Relaxed structures: In0.1875Al0.125Ga0.6875As/In0.125Ga0.875As0.8125P0.1875 on GaAs(001)

Each layer is strained to the substrate's lattice, and an alloy is one quasirandom cell.

A superlattice of the two layers (Al2As43Ga37In9P5), relaxed in r2SCAN:
96
Lattice="7.9917 0 0 0 7.9917 0 0 0 34.4646" pbc="T T T"
Ga 0.038 4.022 0.745
Ga 3.969 4.059 0.791
In 3.985 7.915 0.768
In 0.02 7.959 0.796
As 1.979 4.038 2.228
As 6.021 4.011 2.165
As 2.01 7.969 2.422
As 5.991 7.984 2.386
Ga 1.988 2.056 3.683
Ga 6.008 2.059 3.671
Ga 1.975 5.948 3.746
Ga 6.02 5.938 3.694
As 7.99 2.01 5.128
As 4 2.107 5.054
As 4.009 5.891 5.073
As 7.979 5.985 5.166
In 3.998 0.007 6.573
Al 7.986 0.008 6.576
Ga 3.998 3.995 6.563
Ga 7.989 3.99 6.558
As 1.995 3.985 7.964
As 5.996 3.992 7.966
As 1.897 0 8.098
As 6.09 0.004 8.101
Al 1.976 2.04 9.439
Ga 6.009 2.047 9.439
Ga 1.977 5.939 9.433
Ga 6.009 5.944 9.435
As 3.994 2.082 10.808
As 3.995 5.915 10.817
As 7.987 2.111 10.861
As 7.986 5.887 10.866
Ga 4 3.992 12.311
In 3.997 0.009 12.358
In 7.98 0.007 12.366
Ga 7.977 3.995 12.39
As 2.024 3.985 13.758
As 5.955 3.994 13.798
As 1.995 0.019 13.976
As 5.985 0.008 13.997
Ga 2.013 5.937 15.23
Ga 2.009 2.064 15.291
Ga 5.964 2.05 15.313
Ga 5.955 5.948 15.292
As 0.018 5.886 16.607
As 0.001 2.115 16.678
As 3.951 5.979 16.708
As 3.976 2.017 16.756
In 0.066 7.964 18.139
Ga 3.925 7.973 18.147
Ga 0.018 4.037 18.158
Ga 3.972 4.019 18.154
As 5.987 4.107 19.524
As 5.896 7.883 19.549
As 2.003 4.01 19.602
P 2.095 7.982 19.65
Ga 2.026 1.964 20.974
In 5.988 1.999 21.008
Ga 2.059 6.03 21.017
Ga 5.931 5.999 21.061
As 0.014 6.013 22.401
P 3.98 6.001 22.428
As 0.112 1.98 22.476
As 3.9 1.991 22.502
Ga 0.029 4.013 23.824
Ga 3.975 4.055 23.788
Ga 3.94 7.934 23.837
Ga 0.062 7.975 23.87
As 2.022 4.015 25.225
As 5.976 4.002 25.196
P 2.009 7.972 25.227
As 5.989 7.983 25.206
Ga 2.021 1.955 26.57
Ga 5.97 1.994 26.614
Ga 2.013 6.037 26.579
Ga 5.976 5.995 26.623
As 0.015 2.049 27.97
As 3.979 1.962 28.05
As 0.025 5.944 27.951
As 3.966 6.024 28.03
Ga 0.04 4.015 29.403
Ga 3.967 4.005 29.395
In 0.061 7.973 29.542
Ga 3.94 7.974 29.518
As 5.992 4.084 30.744
As 2.014 3.997 30.857
As 5.889 7.888 30.951
P 2.112 7.982 31.027
Ga 2.043 2.002 32.298
In 5.983 2.059 32.335
Ga 5.929 5.916 32.349
Ga 2.071 5.978 32.326
As 0.01 5.91 33.674
P 3.993 5.872 33.731
As 0.121 2.073 33.776
As 3.902 2.099 33.84
